Relaxed point defects in Cs4SnSe4 (Pnma)

Each is one defect in a periodic cell, named by the atoms that it adds and removes. Nearby atoms may have rearranged, and its site needn't be the most stable one. Unless it was free, the lattice is the bulk crystal's, which may come from another functional.

Cs in place of one Se atom (Cs33Se31Sn8, charge -1), loosely relaxed in r2SCAN:
72
Lattice="0 10.8464 -9.2683 0 10.8464 9.2683 15.6594 0 0" pbc="T T T"
Cs 11.069 10.341 -7.875
Se 6.539 11.501 -7.824
Sn 13.327 13.482 -6.933
Se 14.227 10.947 -6.546
Cs 3.635 10.183 -6.101
Se 10.831 13.428 -5.928
Cs 1.156 12.996 -5.052
Se 10.643 8.107 -4.755
Cs 8.147 11.241 -4.698
Se 15.574 16.082 -4.58
Se 5.054 13.571 -4.518
Cs 14.409 7.976 -4.422
Se 4.842 7.904 -3.378
Cs 12.372 11.307 -3.376
Cs 12.236 15.719 -3.419
Cs 12.433 4.871 -3.194
Se 1.358 10.01 -3.206
Se 1.245 5.815 -2.955
Sn 2.434 18.824 -2.423
Sn 2.505 7.926 -2.333
Sn 10.408 8.108 -2.208
Cs 4.479 4.676 -1.589
Cs 4.405 11.314 -1.635
Cs 4.485 15.837 -1.556
Se 9.22 6.01 -1.452
Se 9.187 10.185 -1.467
Se 9.158 16.889 -1.494
Se 12.623 19.033 -1.331
Se 12.75 8.098 -1.134
Cs 0.209 15.371 -1.02
Se 12.86 13.338 -0.36
Cs 0.236 1.067 -0.277
Se 12.759 2.768 -0.327
Cs 6.558 8.079 -0.121
Cs 9.112 13.567 -0.065
Cs 6.632 18.998 -0.084
Cs 9.093 2.712 0.029
Cs 15.48 10.492 -0.04
Se 2.734 8.064 0.21
Se 3.052 19.121 0.213
Cs 0.045 5.39 0.597
Cs 15.271 18.949 0.817
Se 2.936 13.533 1.018
Se 2.987 2.727 1.158
Se 6.509 11.456 1.259
Se 6.492 4.827 1.4
Se 6.493 15.628 1.35
Cs 11.278 5.793 1.484
Cs 11.166 10.326 1.517
Cs 11.193 16.966 1.454
Sn 5.287 13.518 2.057
Sn 5.327 2.746 2.2
Sn 13.167 13.652 2.158
Se 14.49 15.786 2.606
Cs 3.389 10.247 3.119
Se 14.283 11.603 3.123
Cs 3.308 16.747 3.071
Se 10.849 13.77 3.246
Cs 3.196 5.879 3.405
Se 10.527 8.097 4.378
Cs 1.249 13.574 4.399
Cs 7.521 10.527 4.536
Cs 7.584 5.675 4.635
Se 5.057 13.493 4.604
Cs 7.905 16.17 4.569
Cs 14.458 8.434 4.825
Se 4.946 8.134 5.775
Cs 12.12 11.488 6.045
Se 1.485 10.343 6.16
Sn 10.283 8.137 6.926
Se 9.088 10.248 7.658
Cs 4.533 11.276 7.7

Cs in place of one Se atom (Cs33Se31Sn8, charge -3), loosely relaxed in r2SCAN:
72
Lattice="0 10.8464 -9.2683 0 10.8464 9.2683 15.6594 0 0" pbc="T T T"
Cs 11.38 10.273 -7.76
Se 6.291 11.555 -7.64
Sn 4.778 13.583 -6.854
Sn 13.17 13.576 -6.849
Cs 3.419 10.03 -6.138
Se 14.337 11.493 -6.043
Se 10.79 13.488 -5.933
Cs 7.882 9.667 -5.117
Cs 1.258 13.551 -4.822
Se 10.86 7.844 -4.75
Cs 7.674 13.435 -4.662
Cs 14.559 8.171 -4.533
Cs 7.842 5.234 -4.442
Se 5.351 7.826 -3.921
Se 1.352 10.345 -3.255
Se 1.214 5.986 -3.187
Cs 11.595 15.796 -3.157
Se 1.432 16.842 -3.183
Cs 12.449 4.886 -3.065
Cs 12.345 11.507 -3.103
Sn 2.666 8.103 -2.331
Se 8.022 15.79 -2.324
Sn 10.461 8.131 -2.23
Sn 10.381 19.006 -2.015
Se 9.153 10.257 -1.774
Cs 4.29 4.857 -1.547
Cs 4.554 15.709 -1.44
Se 9.301 6.097 -1.285
Cs 4.117 11.201 -1.18
Se 12.759 8.271 -1.132
Se 12.944 19.125 -1.07
Cs 6.43 8.072 -0.4
Cs 6.819 18.761 -0.342
Se 12.973 2.799 -0.117
Cs 15.462 10.684 -0.1
Se 12.739 13.646 -0.142
Cs 15.414 16.519 -0.117
Cs 0.069 0.086 0.045
Cs 8.944 13.47 0.05
Cs 0.092 5.461 0.1
Se 2.794 18.939 0.127
Cs 8.877 2.779 0.181
Se 2.304 8.293 0.577
Se 2.612 2.704 0.902
Se 2.983 13.563 1.288
Cs 11.089 16.778 1.339
Cs 11.063 10.398 1.479
Se 6.491 11.35 1.542
Se 6.266 4.785 1.562
Cs 11.348 6.087 1.639
Se 6.544 15.597 1.594
Sn 5.332 13.5 2.301
Sn 13.044 13.612 2.411
Cs 3.253 6.104 3.055
Se 14.229 11.51 3.139
Se 14.272 15.689 3.13
Cs 3.328 10.351 3.237
Cs 3.374 16.777 3.158
Se 14.243 4.798 3.386
Se 10.707 13.648 3.484
Cs 7.573 6.901 4.179
Se 10.77 8.463 4.562
Cs 1.183 13.575 4.594
Cs 8.127 11.231 4.722
Cs 14.426 8.117 4.774
Se 5.089 13.453 4.852
Se 4.857 8.255 5.853
Se 1.283 10.22 6.123
Cs 12.356 11.392 6.248
Sn 2.521 8.142 6.862
Se 9.273 10.471 7.924
Cs 4.47 11.389 7.892

Cs in place of one Se atom (Cs33Se31Sn8, charge +2, atomic moments summing to 0.5 μB), relaxed in r2SCAN:
72
Lattice="0 10.8464 -9.2683 0 10.8464 9.2683 15.6594 0 0" pbc="T T T"
Cs 11.216 10.311 -7.78
Se 6.339 11.45 -7.813
Sn 13.204 13.557 -6.914
Se 14.586 11.508 -6.297
Cs 3.296 10.233 -6.056
Se 10.927 13.557 -5.812
Se 10.574 8.08 -4.827
Cs 7.644 10.485 -4.65
Se 4.613 13.556 -4.609
Cs 14.446 7.981 -4.493
Cs 0.906 13.556 -4.089
Se 4.916 8.207 -3.404
Cs 12.334 11.31 -3.195
Cs 12.335 15.804 -3.195
Cs 12.207 4.822 -3.104
Se 1.256 10.065 -3.106
Se 1.257 17.047 -3.106
Se 1.522 5.863 -2.795
Sn 2.622 8.103 -2.277
Sn 10.25 8.095 -2.285
Sn 2.623 19.01 -2.277
Cs 5.011 4.995 -1.837
Cs 4.452 11.436 -1.55
Cs 4.452 15.676 -1.55
Se 9.051 6.01 -1.481
Se 9.153 10.225 -1.497
Se 9.153 16.888 -1.497
Se 12.601 8.109 -1.285
Se 12.602 19.004 -1.285
Se 12.836 2.709 -0.181
Se 13.01 13.557 -0.155
Cs 9.127 13.557 -0.073
Cs 6.625 8.187 0.03
Cs 6.626 18.926 0.03
Cs 0.733 2.712 0.105
Cs 15.378 6.787 0.128
Cs 0.315 11.215 0.132
Cs 0.315 15.899 0.132
Cs 15.378 20.329 0.127
Cs 9.022 2.71 0.187
Se 2.927 8.367 0.248
Se 2.927 18.746 0.248
Se 2.943 13.556 1.22
Se 6.521 11.477 1.347
Se 6.52 15.635 1.347
Cs 11.314 10.292 1.416
Cs 11.315 16.821 1.416
Se 6.339 4.816 1.457
Cs 11.216 5.956 1.488
Sn 5.347 13.556 2.126
Sn 5.125 2.71 2.152
Sn 13.164 13.556 2.406
Se 14.587 4.76 2.971
Cs 3.296 6.033 3.212
Se 14.337 11.473 3.238
Se 14.337 15.639 3.238
Cs 3.501 10.347 3.261
Se 10.78 13.557 3.331
Cs 3.5 16.765 3.261
Se 10.575 8.186 4.443
Cs 8.181 11.098 4.426
Cs 8.181 16.016 4.426
Cs 7.645 5.781 4.619
Cs 1.281 13.556 4.609
Se 5.174 13.556 4.676
Cs 14.447 8.285 4.775
Se 4.916 8.057 5.865
Cs 12.207 11.445 6.164
Se 1.522 10.402 6.471
Sn 10.25 8.172 6.985
Cs 5.01 11.271 7.431
Se 9.051 10.257 7.788

Sn in place of one Se atom (Cs32Se31Sn9, charge -2), relaxed in r2SCAN:
72
Lattice="0 10.8464 -9.2683 0 10.8464 9.2683 15.6594 0 0" pbc="T T T"
Se 6.561 11.408 -7.903
Cs 11.092 10.457 -7.746
Sn 13.209 13.67 -6.756
Cs 3.491 10.141 -6.257
Se 14.112 11.271 -6.124
Se 10.64 13.618 -5.798
Cs 1.211 13.261 -4.979
Cs 8.046 16.082 -4.754
Se 10.549 8.192 -4.694
Cs 8.031 11.095 -4.705
Se 5.107 13.474 -4.596
Cs 14.383 8.179 -4.49
Se 4.939 7.982 -3.462
Se 1.434 10.139 -3.231
Cs 12.164 11.574 -3.153
Cs 12.581 15.944 -3.241
Se 1.294 5.972 -3.139
Sn 0.766 16.525 -3.119
Cs 12.357 4.974 -2.945
Sn 2.583 8.034 -2.437
Sn 10.295 19.057 -2.223
Sn 10.357 8.238 -2.147
Cs 4.475 15.715 -1.676
Cs 4.405 4.714 -1.591
Cs 4.449 11.372 -1.61
Se 9.213 16.899 -1.47
Se 9.072 10.284 -1.397
Se 9.253 6.116 -1.318
Se 12.616 19.179 -1.185
Se 12.714 8.331 -1.132
Se 12.841 2.652 -0.174
Cs 6.513 18.891 -0.16
Cs 6.53 8.081 -0.086
Se 12.856 13.711 -0.109
Cs 15.45 21.403 -0.062
Cs 15.537 10.677 -0.029
Cs 9.077 13.673 0.045
Cs 9.136 2.77 0.1
Se 2.785 8.074 0.101
Se 2.764 18.861 0.052
Cs 0.213 5.079 0.247
Cs 0.312 15.94 0.321
Se 2.963 2.554 1.094
Se 2.919 13.449 1.179
Se 6.445 4.749 1.348
Se 6.527 11.464 1.351
Se 6.421 15.635 1.439
Cs 11.316 17.034 1.492
Cs 11.56 5.983 1.568
Cs 11.036 10.42 1.6
Sn 5.309 2.628 2.118
Sn 5.28 13.5 2.177
Sn 12.994 13.712 2.441
Cs 3.354 10.175 3.078
Cs 3.363 16.765 3.114
Cs 3.469 5.889 3.227
Se 14.156 11.603 3.169
Se 14.255 15.726 3.316
Se 10.631 13.778 3.428
Se 15.641 5.791 3.628
Se 10.521 8.186 4.481
Cs 7.489 10.472 4.633
Cs 1.194 13.514 4.577
Se 5.076 13.486 4.723
Cs 7.913 16.226 4.661
Cs 14.296 8.634 4.91
Se 4.885 8.109 5.768
Se 1.479 10.378 6.096
Cs 11.996 11.589 6.146
Sn 2.349 7.996 6.709
Cs 4.472 11.238 7.7
Se 8.996 10.256 7.795

Sn in place of one Se atom (Cs32Se31Sn9, charge -1, atomic moments summing to 0.4 μB), loosely relaxed in r2SCAN:
72
Lattice="0 10.8464 -9.2683 0 10.8464 9.2683 15.6594 0 0" pbc="T T T"
Se 6.539 11.414 -7.894
Cs 11.092 10.454 -7.727
Sn 13.216 13.686 -6.74
Cs 3.501 10.127 -6.246
Se 14.103 11.281 -6.117
Se 10.655 13.617 -5.786
Cs 1.193 13.205 -5.005
Cs 8.05 16.047 -4.758
Se 10.554 8.197 -4.69
Cs 8.021 11.078 -4.693
Se 5.057 13.503 -4.593
Cs 14.374 8.175 -4.484
Se 4.935 7.991 -3.459
Se 1.43 10.137 -3.23
Cs 12.492 15.873 -3.242
Sn 0.88 16.513 -3.172
Se 1.292 5.969 -3.138
Cs 12.164 11.544 -3.139
Cs 12.343 4.976 -2.939
Sn 2.579 8.032 -2.438
Sn 10.323 19.041 -2.228
Sn 10.353 8.231 -2.144
Cs 4.429 4.73 -1.607
Cs 4.464 11.348 -1.616
Cs 4.485 15.693 -1.601
Se 9.223 16.895 -1.475
Se 9.081 10.284 -1.394
Se 9.242 6.109 -1.319
Se 12.657 19.159 -1.202
Se 12.709 8.309 -1.123
Se 12.844 2.658 -0.148
Cs 6.541 8.087 -0.097
Se 12.866 13.729 -0.107
Cs 6.541 18.903 -0.137
Cs 15.515 10.641 -0.036
Se 2.746 18.839 0.03
Cs 15.424 21.491 -0.043
Cs 9.137 2.755 0.104
Se 2.777 8.067 0.103
Cs 9.086 13.66 0.054
Cs 0.194 5.088 0.23
Cs 0.267 15.896 0.364
Se 2.943 2.568 1.09
Se 2.918 13.479 1.164
Se 6.453 4.739 1.342
Se 6.508 11.464 1.352
Se 6.43 15.64 1.433
Cs 11.491 5.963 1.53
Cs 11.299 17.036 1.517
Cs 11.052 10.409 1.592
Sn 5.289 2.635 2.123
Sn 5.28 13.509 2.171
Sn 12.99 13.712 2.447
Cs 3.332 10.224 3.042
Cs 3.535 5.939 3.087
Cs 3.381 16.769 3.142
Se 14.174 11.611 3.17
Se 14.24 15.724 3.335
Se 10.63 13.76 3.424
Se 0.021 5.804 3.691
Se 10.539 8.16 4.481
Cs 7.522 10.509 4.624
Cs 1.192 13.526 4.586
Se 5.058 13.484 4.713
Cs 7.923 16.235 4.661
Cs 14.237 8.666 4.883
Se 4.88 8.078 5.76
Se 1.447 10.358 6.097
Cs 11.986 11.622 6.155
Sn 2.432 8.068 6.704
Cs 4.472 11.29 7.701
Se 9.03 10.234 7.798

Sn in place of one Cs atom (Cs31Se32Sn9, charge +3), relaxed in r2SCAN:
72
Lattice="0 10.8464 -9.2683 0 10.8464 9.2683 15.6594 0 0" pbc="T T T"
Cs 11.18 10.223 -7.679
Se 6.452 12.143 -7.674
Sn 13.052 13.58 -6.832
Cs 3.184 10.087 -6.392
Se 14.2 11.424 -6.167
Se 10.668 13.584 -5.89
Cs 0.983 13.423 -4.771
Se 10.56 8.03 -4.694
Cs 7.81 10.484 -4.678
Cs 14.348 8.134 -4.609
Se 4.679 14.05 -4.435
Se 4.889 8.26 -3.629
Se 1.304 10.276 -3.38
Se 1.334 6.073 -3.285
Cs 12.346 4.926 -3.059
Cs 12.229 11.44 -3.131
Cs 12.217 15.666 -2.995
Sn 2.516 8.202 -2.61
Sn 10.338 19.029 -2.197
Sn 10.37 8.144 -2.139
Cs 4.363 5.043 -1.625
Se 9.182 10.274 -1.465
Cs 4.25 11.404 -1.475
Se 9.142 16.902 -1.495
Se 9.161 6.085 -1.25
Se 12.753 8.183 -1.211
Cs 4.659 15.51 -1.178
Se 12.714 19.05 -1.229
Cs 6.554 8.285 -0.214
Se 2.911 18.539 -0.152
Se 12.951 2.832 -0.116
Se 2.788 8.221 -0.09
Cs 15.44 10.578 -0.097
Se 12.926 13.496 -0.066
Cs 9.283 2.751 -0.022
Cs 0.179 5.495 0.135
Cs 9.131 13.568 0.081
Cs 0.195 15.75 0.066
Cs 6.763 18.87 0.161
Se 2.536 2.535 1.094
Se 2.96 13.547 1.294
Se 6.487 11.47 1.395
Cs 11.45 6.122 1.505
Cs 11.223 10.318 1.51
Cs 11.31 16.811 1.516
Se 6.588 15.613 1.605
Se 5.099 5.561 2.002
Sn 4.721 2.936 2.179
Sn 5.332 13.516 2.297
Sn 13.142 13.527 2.491
Cs 3.383 10.122 2.821
Se 14.37 15.611 3.222
Cs 3.489 16.754 3.179
Se 14.25 4.797 3.311
Se 14.342 11.432 3.258
Se 10.769 13.582 3.464
Sn 4.102 5.679 4.335
Cs 8.265 5.385 4.38
Se 10.57 8.247 4.528
Cs 8.118 11.111 4.518
Cs 1.273 13.52 4.591
Cs 14.304 8.186 4.652
Cs 8.06 16.076 4.744
Se 5.125 13.514 4.842
Se 1.745 6.096 5.194
Se 5.176 7.616 5.612
Se 1.623 10.115 5.964
Cs 12.157 11.493 6.164
Sn 2.745 8.058 6.673
Cs 4.604 11.484 7.74
Se 9.043 10.229 7.873
Cs 15.366 10.847 9.064

Sn in place of one Cs atom (Cs31Se32Sn9, charge +1), relaxed in r2SCAN:
72
Lattice="0 10.8464 -9.2683 0 10.8464 9.2683 15.6594 0 0" pbc="T T T"
Se 6.227 11.455 -7.82
Cs 11.29 10.304 -7.702
Sn 13.337 13.558 -6.869
Sn 5.119 13.493 -6.832
Cs 3.252 10.071 -6.198
Se 14.771 11.625 -5.955
Se 11.059 13.576 -5.793
Sn 1.041 13.472 -5.204
Se 10.594 8.093 -4.718
Cs 7.573 10.49 -4.574
Cs 14.372 8.076 -4.541
Se 5.259 13.502 -4.331
Se 4.863 8.112 -3.456
Se 1.323 6.026 -3.26
Se 1.253 10.217 -3.255
Se 1.212 16.867 -3.247
Cs 12.231 4.811 -3.086
Cs 12.341 11.355 -3.022
Cs 12.444 15.776 -3.03
Sn 2.484 8.142 -2.491
Sn 10.368 8.075 -2.162
Sn 10.416 19.023 -2.169
Cs 4.402 4.869 -1.673
Cs 4.23 15.605 -1.561
Cs 4.284 11.415 -1.547
Se 9.16 5.978 -1.379
Se 9.184 10.167 -1.41
Se 9.258 16.905 -1.448
Se 12.734 8.053 -1.156
Se 12.781 19.075 -1.159
Se 13.115 2.716 -0.108
Cs 15.518 5.709 -0.081
Cs 6.519 8.105 -0.082
Se 12.869 13.568 -0.09
Cs 6.554 18.913 -0.13
Cs 15.626 21.482 -0.076
Cs 0.127 11.076 0.015
Cs 9.049 13.556 -0.031
Cs 0.087 16.115 0.033
Se 2.724 18.91 0.048
Se 2.689 8.161 0.059
Cs 8.932 2.695 0.242
Se 2.869 13.52 1.231
Se 6.443 15.623 1.347
Se 6.172 4.71 1.442
Se 6.473 11.452 1.357
Cs 11.249 10.288 1.524
Cs 11.257 16.843 1.526
Cs 11.259 5.975 1.569
Se 2.549 2.614 1.73
Sn 5.271 13.531 2.143
Sn 13.07 13.564 2.462
Cs 3.168 6.043 3.058
Cs 3.466 10.233 3.063
Cs 3.418 16.789 3.059
Se 14.276 11.481 3.227
Se 14.287 15.634 3.245
Se 14.84 4.578 3.32
Se 10.695 13.567 3.441
Se 10.628 8.175 4.543
Cs 8.013 11.011 4.551
Cs 1.247 13.531 4.565
Cs 7.953 16.108 4.558
Cs 7.595 5.663 4.68
Cs 14.402 8.208 4.702
Se 5.113 13.536 4.706
Se 4.864 8.024 5.777
Se 1.384 10.211 6.003
Cs 12.243 11.465 6.188
Sn 2.496 8.065 6.768
Cs 4.508 11.289 7.569
Se 9.174 10.251 7.892

Sn in place of one Cs atom (Cs31Se32Sn9, charge +2, atomic moments summing to 0.6 μB), relaxed in r2SCAN:
72
Lattice="0 10.8464 -9.2683 0 10.8464 9.2683 15.6594 0 0" pbc="T T T"
Cs 11.162 10.256 -7.693
Se 6.451 11.96 -7.662
Sn 13.034 13.583 -6.847
Cs 3.251 10.19 -6.36
Se 14.188 11.437 -6.155
Se 10.664 13.601 -5.871
Cs 1.023 13.467 -4.84
Se 10.565 8.042 -4.717
Cs 7.76 10.436 -4.656
Cs 14.354 8.138 -4.625
Se 4.63 14.088 -4.489
Se 4.88 8.249 -3.609
Se 1.579 16.754 -3.451
Se 1.291 10.275 -3.377
Se 1.316 6.078 -3.276
Cs 12.378 4.925 -3.059
Cs 12.209 11.455 -3.135
Cs 12.247 15.704 -3.03
Sn 2.507 8.203 -2.595
Sn 10.372 8.148 -2.161
Sn 10.365 19.04 -2.186
Cs 4.387 5.027 -1.586
Se 9.178 10.265 -1.459
Cs 4.252 11.439 -1.509
Se 9.192 16.92 -1.441
Se 9.166 6.08 -1.305
Cs 4.542 15.574 -1.251
Se 12.751 8.195 -1.224
Se 12.735 19.066 -1.204
Cs 6.541 8.258 -0.208
Se 12.9 2.786 -0.131
Se 2.765 8.237 -0.07
Cs 15.452 10.601 -0.102
Se 12.917 13.513 -0.084
Cs 9.191 2.773 0.038
Cs 0.203 15.818 0.021
Se 2.987 18.759 -0.039
Cs 0.253 5.443 0.145
Cs 9.118 13.577 0.068
Cs 6.746 18.901 0.107
Se 2.662 2.617 1.051
Se 2.935 13.531 1.292
Se 6.491 11.476 1.374
Cs 11.407 6.123 1.5
Cs 11.215 10.314 1.512
Se 6.555 15.622 1.549
Cs 11.335 16.827 1.52
Se 5.553 5.414 1.892
Sn 4.873 2.938 2.175
Sn 5.318 13.524 2.262
Sn 13.146 13.526 2.471
Cs 3.433 10.098 2.875
Se 14.33 11.424 3.236
Se 14.379 15.606 3.205
Cs 3.473 16.771 3.166
Se 14.237 4.804 3.256
Se 10.773 13.585 3.454
Sn 3.801 5.714 4.078
Cs 8.179 5.378 4.49
Se 10.608 8.22 4.539
Cs 8.091 11.067 4.509
Cs 1.286 13.5 4.584
Cs 14.401 8.142 4.688
Cs 8.064 16.044 4.69
Se 5.137 13.507 4.811
Se 5.002 7.599 5.519
Se 1.587 10.097 5.978
Cs 12.184 11.481 6.156
Sn 2.693 8.028 6.751
Cs 4.572 11.433 7.744
Se 9.077 10.251 7.861
Cs 15.435 10.841 9.098
